Relaxed structures from a DFT study of HCOOH adsorbed on 4H-SiC(0001), with one H on each top Si atom

They can include metastable forms and reference structures, such as a clean host or a free molecule. Learned potentials proposed many of the starting structures, and made any amorphous part.

A slab (C49H26O2Si48), relaxed in r2SCAN+rVV10 with the first 36 atoms held:
125
Lattice="10.6518 0 0 -5.3259 9.2248 0 0 0 28" pbc="T T F"
H 0 0 5
H 5.326 0 5
H 2.663 1.537 5
H 7.989 1.537 5
H 0 3.075 5
H 5.326 3.075 5
H -2.663 4.612 5
H 2.663 4.612 5
H 0 6.15 5
H 5.326 6.15 5
H -2.663 7.687 5
H 2.663 7.687 5
C 0 0 6.098
C 5.326 0 6.098
C 2.663 1.537 6.098
C 7.989 1.537 6.098
C 0 3.075 6.098
C 5.326 3.075 6.098
C -2.663 4.612 6.098
C 2.663 4.612 6.098
C 0 6.15 6.098
C 5.326 6.15 6.098
C -2.663 7.687 6.098
C 2.663 7.687 6.098
Si 3.551 0 6.729
Si 8.877 0 6.729
Si 0.888 1.537 6.729
Si 6.213 1.537 6.729
Si -1.775 3.075 6.729
Si 3.551 3.075 6.729
Si 0.888 4.612 6.729
Si 6.213 4.612 6.729
Si -1.775 6.15 6.729
Si 3.551 6.15 6.729
Si -4.438 7.687 6.729
Si 0.888 7.687 6.729
C 3.551 0 8.617
C 8.877 0 8.617
C 0.888 1.537 8.617
C 6.214 1.537 8.617
C -1.775 3.075 8.617
C 3.551 3.075 8.617
C 0.888 4.612 8.617
C 6.214 4.612 8.617
C -1.775 6.15 8.617
C 3.551 6.15 8.617
C -4.438 7.687 8.617
C 0.888 7.687 8.617
Si 0 0 9.245
Si 5.326 0 9.246
Si 2.663 1.538 9.246
Si 7.989 1.537 9.246
Si 0 3.075 9.246
Si 5.326 3.075 9.246
Si -2.663 4.612 9.246
Si 2.663 4.612 9.246
Si 0 6.15 9.246
Si 5.326 6.149 9.246
Si -2.663 7.687 9.245
Si 2.663 7.687 9.246
C 0 0 11.129
C 5.326 0 11.13
C 2.663 1.538 11.129
C 7.989 1.538 11.129
C 0 3.075 11.129
C 5.326 3.075 11.13
C -2.663 4.612 11.129
C 2.663 4.612 11.129
C 0 6.15 11.13
C 5.326 6.149 11.129
C -2.663 7.687 11.129
C 2.663 7.687 11.129
Si 1.775 0 11.761
Si 7.101 0 11.765
Si -0.888 1.538 11.764
Si 4.439 1.537 11.766
Si 1.775 3.075 11.763
Si 7.101 3.074 11.765
Si -0.887 4.612 11.764
Si 4.438 4.612 11.765
Si -3.551 6.149 11.762
Si 1.775 6.15 11.765
Si -0.887 7.688 11.764
Si 4.438 7.687 11.763
C 1.775 0 13.654
C 7.102 0 13.655
C -0.887 1.537 13.656
C 4.439 1.537 13.657
C 1.775 3.075 13.655
C 7.101 3.075 13.657
C -0.887 4.612 13.656
C 4.439 4.612 13.657
C -3.551 6.149 13.655
C 1.775 6.15 13.657
C -0.887 7.687 13.657
C 4.438 7.687 13.655
Si 5.328 0.001 14.282
Si 10.651 -0.001 14.268
Si 2.664 1.539 14.272
Si 7.988 1.536 14.275
Si 0.001 3.075 14.273
Si 5.326 3.074 14.278
Si -2.662 4.611 14.273
Si 2.663 4.612 14.274
Si 0 6.149 14.275
Si 5.325 6.15 14.271
Si -2.663 7.687 14.257
Si 2.662 7.688 14.274
H 2.655 1.538 15.761
H 7.99 1.536 15.765
H 0.002 3.073 15.764
H 5.325 3.075 15.767
H -2.663 4.616 15.764
H 2.662 4.611 15.764
H -0.002 6.149 15.765
H 5.33 6.156 15.763
H -2.667 7.681 15.754
H 2.666 7.688 15.764
H -5.321 9.22 15.76
H 0.005 9.223 15.768
H -3.361 8.673 17.311
O 3.915 0.44 18.093
O -3.598 9.112 18.147
C 2.837 0.471 18.619
H 2.611 0.986 19.563

A slab (C49H26O2Si48), relaxed in r2SCAN+rVV10 with the first 36 atoms held:
125
Lattice="10.6518 0 0 -5.3259 9.2248 0 0 0 28" pbc="T T F"
H 0 0 5
H 5.326 0 5
H 2.663 1.537 5
H 7.989 1.537 5
H 0 3.075 5
H 5.326 3.075 5
H -2.663 4.612 5
H 2.663 4.612 5
H 0 6.15 5
H 5.326 6.15 5
H -2.663 7.687 5
H 2.663 7.687 5
C 0 0 6.098
C 5.326 0 6.098
C 2.663 1.537 6.098
C 7.989 1.537 6.098
C 0 3.075 6.098
C 5.326 3.075 6.098
C -2.663 4.612 6.098
C 2.663 4.612 6.098
C 0 6.15 6.098
C 5.326 6.15 6.098
C -2.663 7.687 6.098
C 2.663 7.687 6.098
Si 3.551 0 6.729
Si 8.877 0 6.729
Si 0.888 1.537 6.729
Si 6.213 1.537 6.729
Si -1.775 3.075 6.729
Si 3.551 3.075 6.729
Si 0.888 4.612 6.729
Si 6.213 4.612 6.729
Si -1.775 6.15 6.729
Si 3.551 6.15 6.729
Si -4.438 7.687 6.729
Si 0.888 7.687 6.729
C 3.551 0 8.617
C 8.877 0 8.617
C 0.888 1.537 8.617
C 6.214 1.537 8.617
C -1.775 3.075 8.617
C 3.551 3.075 8.617
C 0.888 4.612 8.617
C 6.214 4.612 8.617
C -1.775 6.15 8.617
C 3.551 6.15 8.617
C -4.438 7.687 8.617
C 0.888 7.687 8.617
Si 0 0 9.246
Si 5.326 0 9.246
Si 2.664 1.537 9.246
Si 7.989 1.537 9.246
Si 0.001 3.075 9.245
Si 5.326 3.075 9.246
Si -2.663 4.612 9.245
Si 2.663 4.612 9.246
Si 5.326 6.15 9.246
Si 0 6.15 9.246
Si -2.663 7.687 9.246
Si 2.663 7.688 9.246
C 0 0 11.129
C 5.326 0 11.13
C 2.664 1.538 11.13
C 7.989 1.537 11.129
C 0.001 3.075 11.129
C 5.326 3.075 11.13
C -2.663 4.612 11.129
C 2.664 4.612 11.129
C 0.001 6.15 11.129
C 5.326 6.15 11.13
C -2.663 7.688 11.129
C 2.663 7.688 11.129
Si 1.776 0 11.765
Si 7.101 0 11.765
Si -0.887 1.537 11.763
Si 4.439 1.537 11.765
Si 1.776 3.075 11.764
Si 7.101 3.075 11.762
Si -0.887 4.613 11.761
Si 4.439 4.612 11.764
Si -3.55 6.151 11.763
Si 1.776 6.15 11.763
Si -0.888 7.688 11.765
Si 4.439 7.688 11.764
C 1.776 0 13.655
C 7.102 0 13.657
C -0.887 1.537 13.655
C 4.439 1.537 13.657
C 1.776 3.075 13.657
C 7.102 3.075 13.656
C -0.887 4.613 13.653
C 4.438 4.612 13.657
C -3.55 6.15 13.656
C 1.777 6.15 13.654
C -0.888 7.688 13.657
C 4.439 7.687 13.657
Si 0.002 0 14.274
Si 5.326 -0.001 14.279
Si 2.663 1.537 14.275
Si 7.99 1.537 14.273
Si 0 3.074 14.27
Si 5.325 3.075 14.274
Si -2.662 4.614 14.257
Si 2.663 4.613 14.273
Si 5.326 6.15 14.274
Si 0.002 6.152 14.27
Si -2.663 7.689 14.281
Si 2.664 7.687 14.273
H 0 0.002 15.764
H 2.662 1.538 15.765
H 7.992 1.542 15.764
H -0.006 3.079 15.761
H 5.329 3.077 15.764
H 2.661 4.615 15.764
H 7.988 4.611 15.755
H 0.007 6.144 15.758
H 5.328 6.148 15.764
H -2.667 7.688 15.767
H 2.662 7.685 15.764
H 0.001 9.223 15.768
H -1.468 4.702 17.343
O -1.339 6.9 18.093
O -0.926 4.683 18.152
C -0.833 5.94 18.604
H -0.218 5.96 19.515

A slab (C49H26O2Si48), relaxed in r2SCAN+rVV10 with the first 36 atoms held:
125
Lattice="10.6518 0 0 -5.3259 9.2248 0 0 0 28" pbc="T T F"
H 0 0 5
H 5.326 0 5
H 2.663 1.537 5
H 7.989 1.537 5
H 0 3.075 5
H 5.326 3.075 5
H -2.663 4.612 5
H 2.663 4.612 5
H 0 6.15 5
H 5.326 6.15 5
H -2.663 7.687 5
H 2.663 7.687 5
C 0 0 6.098
C 5.326 0 6.098
C 2.663 1.537 6.098
C 7.989 1.537 6.098
C 0 3.075 6.098
C 5.326 3.075 6.098
C -2.663 4.612 6.098
C 2.663 4.612 6.098
C 0 6.15 6.098
C 5.326 6.15 6.098
C -2.663 7.687 6.098
C 2.663 7.687 6.098
Si 3.551 0 6.729
Si 8.877 0 6.729
Si 0.888 1.537 6.729
Si 6.213 1.537 6.729
Si -1.775 3.075 6.729
Si 3.551 3.075 6.729
Si 0.888 4.612 6.729
Si 6.213 4.612 6.729
Si -1.775 6.15 6.729
Si 3.551 6.15 6.729
Si -4.438 7.687 6.729
Si 0.888 7.687 6.729
C 3.551 0 8.617
C 8.876 0 8.617
C 0.888 1.537 8.617
C 6.214 1.537 8.617
C -1.775 3.075 8.617
C 3.551 3.075 8.617
C 0.888 4.612 8.617
C 6.213 4.612 8.617
C -1.775 6.15 8.617
C 3.551 6.15 8.617
C -4.438 7.687 8.617
C 0.888 7.687 8.617
Si 0 0 9.245
Si 5.326 0 9.246
Si 2.663 1.538 9.245
Si 7.989 1.537 9.246
Si 0 3.075 9.246
Si 5.326 3.075 9.246
Si -2.663 4.612 9.246
Si 2.663 4.612 9.246
Si 0 6.149 9.246
Si 5.326 6.15 9.246
Si -2.663 7.687 9.245
Si 2.663 7.687 9.246
C -0.001 0 11.129
C 5.326 0 11.13
C 2.663 1.538 11.129
C 7.989 1.537 11.13
C 0 3.075 11.129
C 5.326 3.075 11.13
C -2.663 4.612 11.129
C 2.663 4.612 11.129
C 0 6.149 11.129
C 5.326 6.15 11.129
C -2.663 7.687 11.128
C 2.663 7.687 11.13
Si 1.775 -0.001 11.76
Si 7.101 0 11.765
Si -0.888 1.537 11.764
Si 4.439 1.538 11.764
Si 1.775 3.076 11.762
Si 7.101 3.075 11.766
Si -0.888 4.612 11.764
Si 4.438 4.612 11.765
Si -3.551 6.149 11.764
Si 1.775 6.15 11.764
Si -0.887 7.687 11.762
Si 4.438 7.687 11.764
C 1.775 -0.001 13.652
C 7.101 0 13.657
C -0.888 1.537 13.657
C 4.439 1.538 13.658
C 1.775 3.075 13.656
C 7.101 3.075 13.656
C -0.888 4.612 13.656
C 4.438 4.613 13.655
C -3.551 6.149 13.656
C 1.775 6.15 13.657
C -0.888 7.687 13.654
C 4.438 7.688 13.657
Si -0.001 0 14.27
Si 2.663 1.537 14.257
Si 7.987 1.538 14.277
Si -0.001 3.075 14.273
Si 5.327 3.077 14.283
Si -2.663 4.611 14.275
Si 2.665 4.613 14.275
Si 0 6.15 14.273
Si 5.325 6.149 14.275
Si -2.663 7.686 14.267
Si 2.662 7.688 14.274
Si -0.001 9.223 14.274
H 0.009 0.001 15.762
H 2.651 1.537 15.753
H 7.989 1.537 15.766
H 0.002 3.074 15.764
H 5.326 3.08 15.768
H -2.662 4.613 15.765
H 2.663 4.61 15.765
H -0.003 6.153 15.764
H 5.326 6.151 15.764
H -2.663 7.695 15.759
H 2.663 7.687 15.764
H -0.006 9.217 15.764
H 2.949 0.441 17.335
O 4.775 1.665 18.082
O 3.206 0.048 18.188
C 4.262 0.736 18.641
H 4.59 0.319 19.603

A slab (C49H26O2Si48), relaxed in r2SCAN+rVV10 with the first 36 atoms held:
125
Lattice="10.6518 0 0 -5.3259 9.2248 0 0 0 28" pbc="T T F"
H 0 0 5
H 5.326 0 5
H 2.663 1.537 5
H 7.989 1.537 5
H 0 3.075 5
H 5.326 3.075 5
H -2.663 4.612 5
H 2.663 4.612 5
H 0 6.15 5
H 5.326 6.15 5
H -2.663 7.687 5
H 2.663 7.687 5
C 0 0 6.098
C 5.326 0 6.098
C 2.663 1.537 6.098
C 7.989 1.537 6.098
C 0 3.075 6.098
C 5.326 3.075 6.098
C -2.663 4.612 6.098
C 2.663 4.612 6.098
C 0 6.15 6.098
C 5.326 6.15 6.098
C -2.663 7.687 6.098
C 2.663 7.687 6.098
Si 3.551 0 6.729
Si 8.877 0 6.729
Si 0.888 1.537 6.729
Si 6.213 1.537 6.729
Si -1.775 3.075 6.729
Si 3.551 3.075 6.729
Si 0.888 4.612 6.729
Si 6.213 4.612 6.729
Si -1.775 6.15 6.729
Si 3.551 6.15 6.729
Si -4.438 7.687 6.729
Si 0.888 7.687 6.729
C 3.551 0 8.617
C 8.877 0 8.617
C 0.888 1.537 8.617
C 6.213 1.537 8.617
C -1.775 3.075 8.617
C 3.551 3.075 8.617
C 0.888 4.612 8.617
C 6.213 4.612 8.617
C -1.775 6.15 8.617
C 3.551 6.15 8.617
C -4.438 7.687 8.617
C 0.888 7.688 8.617
Si 0 0 9.246
Si 5.326 0 9.247
Si 2.663 1.538 9.246
Si 7.989 1.537 9.245
Si 0 3.075 9.245
Si 5.326 3.075 9.246
Si -2.663 4.613 9.245
Si 2.663 4.612 9.246
Si 5.326 6.15 9.246
Si 0 6.15 9.246
Si -2.663 7.687 9.247
Si 2.663 7.688 9.246
C 0 0 11.129
C 5.326 0 11.13
C 2.663 1.538 11.129
C 7.989 1.537 11.129
C 0 3.075 11.129
C 5.326 3.075 11.129
C -2.663 4.613 11.129
C 2.663 4.612 11.129
C 0 6.15 11.129
C 5.326 6.15 11.13
C -2.663 7.687 11.13
C 2.663 7.688 11.129
Si 1.775 0 11.764
Si 7.101 0 11.765
Si -0.888 1.537 11.763
Si 4.438 1.537 11.765
Si 1.776 3.075 11.762
Si 7.101 3.075 11.763
Si -0.888 4.613 11.76
Si 4.439 4.613 11.765
Si -3.55 6.15 11.766
Si 1.776 6.15 11.763
Si -0.888 7.688 11.766
Si 4.439 7.687 11.765
C 1.775 0.001 13.654
C 7.101 0 13.657
C -0.888 1.538 13.656
C 4.438 1.537 13.657
C 1.775 3.075 13.656
C 7.101 3.075 13.654
C -0.888 4.613 13.652
C 4.438 4.613 13.657
C -3.55 6.15 13.658
C 1.776 6.15 13.654
C -0.888 7.687 13.659
C 4.439 7.688 13.657
Si 0.002 0 14.274
Si 5.326 0 14.277
Si 2.663 1.536 14.274
Si 7.988 1.538 14.272
Si 0 3.076 14.26
Si 5.326 3.075 14.273
Si 2.663 4.614 14.272
Si 7.988 4.612 14.269
Si 0.001 6.15 14.269
Si 5.327 6.15 14.277
Si -2.664 7.69 14.283
Si 2.664 7.688 14.273
H 0.001 0.003 15.764
H 5.327 0 15.766
H 2.66 1.539 15.764
H 7.991 1.543 15.763
H -0.003 3.082 15.756
H 5.329 3.075 15.764
H 2.658 4.614 15.763
H 7.994 4.6 15.76
H 0.009 6.138 15.76
H 5.325 6.149 15.766
H -2.669 7.698 15.768
H 2.661 7.685 15.764
H -0.778 4.442 17.283
O -1.901 6.359 17.988
O -0.818 4.397 18.254
C -1.46 5.489 18.687
H -1.524 5.469 19.784
